Relaxed point defects in Ag3InGa2Se6 (I-4)

Each is one defect in a periodic cell, named by the atoms that it adds and removes. Nearby atoms may have rearranged, and its site needn't be the most stable one. Unless it was free, the lattice is the bulk crystal's, which may come from another functional.

One interstitial F atom (Ag24FGa16In8Se48, charge +1), loosely relaxed in HSE06:
97
Lattice="0 12.0545 0 12.0545 0 0 3.0136 3.0136 -16.8429" pbc="T T T"
Ga 12.11 6.087 -16.771
Ga 12.141 12.155 -16.781
Ag 15.046 15.046 -16.751
Ga 5.82 5.957 -16.741
Se 7.545 4.767 -15.572
Se 10.528 7.38 -15.507
Se 7.606 10.686 -15.517
Se 13.602 10.744 -15.481
Se 4.569 13.325 -15.498
Se 10.56 13.415 -15.467
Se 13.59 4.739 -15.432
Se 4.445 7.364 -15.391
Ag 6.033 3.076 -14.183
Ag 12.076 3.03 -14.094
Ga 9.026 6.06 -14.147
Ag 12.073 9.045 -14.121
Ag 6.035 9.084 -14.115
Ga 3.053 12.049 -14.114
Ga 9.084 12.032 -14.143
Ga 2.996 6.033 -14.024
Se 10.39 4.608 -12.804
Se 7.657 7.48 -12.784
Se 10.459 10.635 -12.758
Se 7.676 13.507 -12.848
Se 13.719 13.496 -12.774
Se 4.391 4.569 -12.728
Se 13.65 7.463 -12.709
Se 4.399 10.622 -12.737
In 9.031 3.009 -11.297
Ag 6.043 6.034 -11.289
Ag 11.989 6.011 -11.262
In 9.044 9.06 -11.284
Ag 6.025 12.149 -11.334
Ag 12.077 12.099 -11.268
In 2.987 3.018 -11.21
In 2.997 9.052 -11.239
Se 7.468 4.415 -9.79
Se 4.612 7.649 -9.789
Se 10.583 7.648 -9.771
Se 13.455 10.438 -9.762
Se 7.453 10.501 -9.849
Se 10.604 13.684 -9.779
Se 13.414 4.407 -9.744
Se 4.6 13.68 -9.749
Ga 6.074 9.07 -8.516
Ga 6.042 3.032 -8.442
Ga 11.997 3.003 -8.381
Ag 9.17 5.878 -8.371
Ag 3.024 6.007 -8.43
Ga 12.008 9.04 -8.44
Ag 3.031 12.01 -8.399
Ag 9.008 12.081 -8.393
Se 7.533 7.66 -7.198
Se 1.39 1.572 -7.09
Se 4.639 4.431 -7.06
Se 1.354 7.597 -7.115
Se 4.703 10.448 -7.099
Se 10.63 10.467 -7.072
Se 7.425 1.654 -7.023
Se 10.632 4.329 -6.863
In 5.884 6.307 -5.824
Ag 2.752 9.321 -5.736
Ag 2.933 3.066 -5.586
In 12.124 5.993 -5.55
In 6.06 12.039 -5.595
In 11.996 12.095 -5.607
Ag 9.008 9.086 -5.522
Ag 8.733 3.09 -5.267
Se 4.365 7.715 -4.335
Se 4.282 1.259 -4.185
Se 10.437 1.443 -4.085
Se 10.461 7.383 -4.116
Se 1.688 4.686 -3.993
Se 1.374 10.65 -4.008
Se 7.629 10.715 -4.029
Se 7.291 5.02 -3.917
Ga 3.369 6.056 -2.914
Ag 6.028 9.017 -2.762
Ag 12.086 3.009 -2.716
Ga 2.915 11.964 -2.728
Ga 9.188 11.993 -2.697
Ga 9.081 6.19 -2.577
Ag 12.176 8.71 -2.593
Ag 5.899 2.047 -2.411
Se 5.482 4.69 -2.37
Se 1.63 1.442 -1.352
Se 10.353 4.544 -1.392
Se 4.31 10.521 -1.399
Se 10.518 10.474 -1.383
Se 1.962 7.308 -1.344
Se 7.773 7.694 -1.301
Se 7.95 1.342 -1.173
F 3.408 4.281 -1.018
Ag 6.082 6.054 -0.086
Ag 0.018 6.05 -0.022
Ga 3.063 8.988 -0.005
Ag 5.963 12.001 -0.018

One interstitial F atom (Ag24FGa16In8Se48, atomic moments summing to 0.7 μB), loosely relaxed in HSE06:
97
Lattice="0 12.0545 0 12.0545 0 0 3.0136 3.0136 -16.8429" pbc="T T T"
Ga 12.103 6.098 -16.818
Ag 3.076 9.041 -16.808
Ga 5.706 5.906 -16.691
Ag 15.007 15.031 -16.702
Se 7.526 4.781 -15.588
Se 10.531 7.387 -15.522
Se 7.56 10.703 -15.482
Se 13.598 10.745 -15.5
Se 4.564 13.339 -15.467
Se 10.539 13.384 -15.543
Se 13.533 4.733 -15.426
Se 4.383 7.316 -15.285
Ag 6.059 3.088 -14.169
Ga 9.026 6.066 -14.17
Ga 9.075 12.047 -14.163
Ag 12.037 2.972 -14.136
Ag 12.087 9.037 -14.141
Ag 6.014 9.059 -14.088
Ga 3.033 12.047 -14.123
Ga 2.909 6.007 -13.971
Se 10.381 4.589 -12.831
Se 7.664 7.467 -12.78
Se 10.45 10.635 -12.792
Se 7.68 13.504 -12.834
Se 13.705 13.492 -12.778
Se 4.365 4.553 -12.728
Se 13.596 7.459 -12.654
Se 4.37 10.617 -12.734
In 9.033 3.015 -11.29
Ag 6.017 6.031 -11.3
In 9.057 9.061 -11.295
Ag 6.032 12.118 -11.338
Ag 12.051 12.091 -11.286
In 3.009 2.978 -11.211
Ag 11.951 5.954 -11.234
In 2.991 9.043 -11.222
Se 7.452 4.407 -9.8
Se 13.464 4.399 -9.757
Se 4.619 7.657 -9.776
Se 10.594 7.659 -9.776
Se 7.455 10.47 -9.848
Se 13.449 10.453 -9.77
Se 10.617 13.69 -9.78
Se 4.623 13.661 -9.745
Ga 6.078 9.058 -8.473
Ga 6.047 3.022 -8.416
Ga 12.044 3.006 -8.403
Ag 9.093 5.942 -8.399
Ag 3.054 5.993 -8.408
Ga 12.024 9.044 -8.435
Ag 2.998 12.041 -8.397
Ag 9.015 12.06 -8.415
Se 1.41 1.605 -7.055
Se 1.398 7.626 -7.126
Se 7.513 7.665 -7.137
Se 4.713 10.503 -7.122
Se 10.648 10.476 -7.074
Se 7.446 1.629 -7.035
Se 10.698 4.42 -6.989
Se 4.696 4.458 -7.045
Ag 2.884 9.266 -5.728
Ag 3.002 3.11 -5.57
In 12.15 6.031 -5.564
In 6.059 6.17 -5.638
In 6.066 12.059 -5.573
In 12.045 12.069 -5.6
Ag 8.978 3.088 -5.466
Ag 9.038 9.082 -5.509
Se 4.39 7.62 -4.336
Se 4.302 1.279 -4.159
Se 10.483 1.411 -4.097
Se 10.529 7.423 -4.11
Se 1.658 4.691 -4.01
Se 7.56 4.771 -4.037
Se 1.462 10.629 -4.046
Se 7.612 10.699 -4.025
Ga 3.304 6.043 -2.833
Ag 6.012 8.947 -2.763
Ag 12.085 3.025 -2.707
Ga 9.095 6.087 -2.726
Ga 2.942 11.963 -2.714
Ga 9.152 12.017 -2.724
Ag 12.167 8.819 -2.596
Ag 5.858 2.34 -2.444
Se 5.271 4.851 -2.148
Se 10.396 4.564 -1.366
Se 7.817 7.62 -1.382
Se 4.333 10.514 -1.389
Se 10.48 10.516 -1.383
Se 1.587 1.381 -1.346
Se 7.895 1.418 -1.267
Se 1.887 7.378 -1.337
F 3.012 4.3 -0.931
Ag 5.983 0.011 -0.066
Ag 6.074 6.144 -0.032
Ga 3.044 9.007 -0.005
Ga 9.112 9.091 -0.01

One interstitial F atom (Ag24FGa16In8Se48, charge -1), relaxed in HSE06:
97
Lattice="0 12.0545 0 12.0545 0 0 3.0136 3.0136 -16.8429" pbc="T T T"
Ag 3.013 3.021 -16.831
Ag 9.034 9.042 -16.823
Ag 15.053 9.043 -16.813
Ga 12.06 12.06 -16.838
Ag 9.062 15.025 -16.834
Se 7.558 4.699 -15.527
Se 13.564 4.711 -15.487
Se 4.511 7.321 -15.512
Se 10.561 7.336 -15.517
Se 13.564 10.748 -15.48
Se 7.549 10.768 -15.499
Se 4.514 13.372 -15.495
Se 10.561 13.357 -15.464
Ga 9.044 6.035 -14.166
Ag 6.001 9.072 -14.178
Ag 6.03 3.03 -14.143
Ag 12.053 3.027 -14.086
Ga 3.007 6.032 -14.131
Ag 12.005 9.079 -14.109
Ga 9.063 12.034 -14.092
Ga 3.013 12.063 -14.126
Se 7.66 7.487 -12.894
Se 4.368 4.571 -12.794
Se 10.408 4.616 -12.77
Se 13.697 7.503 -12.803
Se 4.386 10.622 -12.781
Se 7.691 13.535 -12.791
Se 13.693 13.489 -12.757
Se 10.337 10.545 -12.727
Ag 6.033 6.032 -11.372
Ag 12.013 11.999 -11.351
Ag 5.973 12.155 -11.355
Ag 12.084 6.056 -11.318
In 3.012 3.019 -11.242
In 9.038 3.045 -11.234
In 3.011 9.056 -11.243
In 8.902 8.95 -11.119
Se 7.455 4.439 -9.762
Se 13.481 4.432 -9.779
Se 4.537 7.608 -9.798
Se 10.697 7.639 -9.755
F 7.537 7.708 -9.821
Se 13.487 10.48 -9.781
Se 7.456 10.646 -9.806
Se 10.674 13.689 -9.81
Se 4.583 13.689 -9.744
Ga 6.325 8.831 -8.676
Ga 6.048 3.03 -8.429
Ga 12.089 3.005 -8.433
Ga 12.088 9.051 -8.439
Ag 9.071 12.149 -8.362
Ag 2.973 6.051 -8.335
Ag 9.031 6.076 -8.259
Ag 3.098 11.962 -8.308
Se 4.785 10.336 -7.166
Se 1.438 1.589 -7.068
Se 4.645 4.445 -7.052
Se 10.694 4.409 -7.055
Se 10.673 10.475 -7.077
Se 7.42 1.648 -7.007
Se 1.415 7.692 -6.993
Se 7.47 7.673 -6.853
In 6.004 11.995 -5.667
In 12.072 6.033 -5.6
In 12.076 12.055 -5.608
Ag 3.04 3.015 -5.511
Ag 9.071 3.048 -5.48
In 6.025 6.025 -5.55
Ag 3.148 9.139 -5.547
Ag 9.163 9.116 -5.41
Se 4.475 1.339 -4.093
Se 10.507 1.363 -4.067
Se 1.578 4.654 -4.069
Se 1.584 10.671 -4.084
Se 7.591 10.705 -4.054
Se 7.589 4.642 -4.021
Se 4.445 7.398 -4.039
Se 10.526 7.375 -4.02
Ag 6.004 2.976 -2.677
Ag 12.064 3.014 -2.695
Ga 3.008 6.025 -2.702
Ga 9.043 6.02 -2.699
Ag 6.04 9.039 -2.692
Ag 12.079 9.063 -2.67
Ga 3.02 12.052 -2.737
Ga 9.044 12.059 -2.721
Se 1.705 1.487 -1.366
Se 4.322 10.552 -1.364
Se 7.735 1.489 -1.345
Se 4.325 4.522 -1.346
Se 10.367 4.519 -1.348
Se 1.699 7.52 -1.33
Se 7.736 7.527 -1.34
Se 10.353 10.558 -1.349
Ga 3.017 2.998 -0.011
Ga 9.052 3.007 -0.009
Ga 3.017 9.049 -0.003
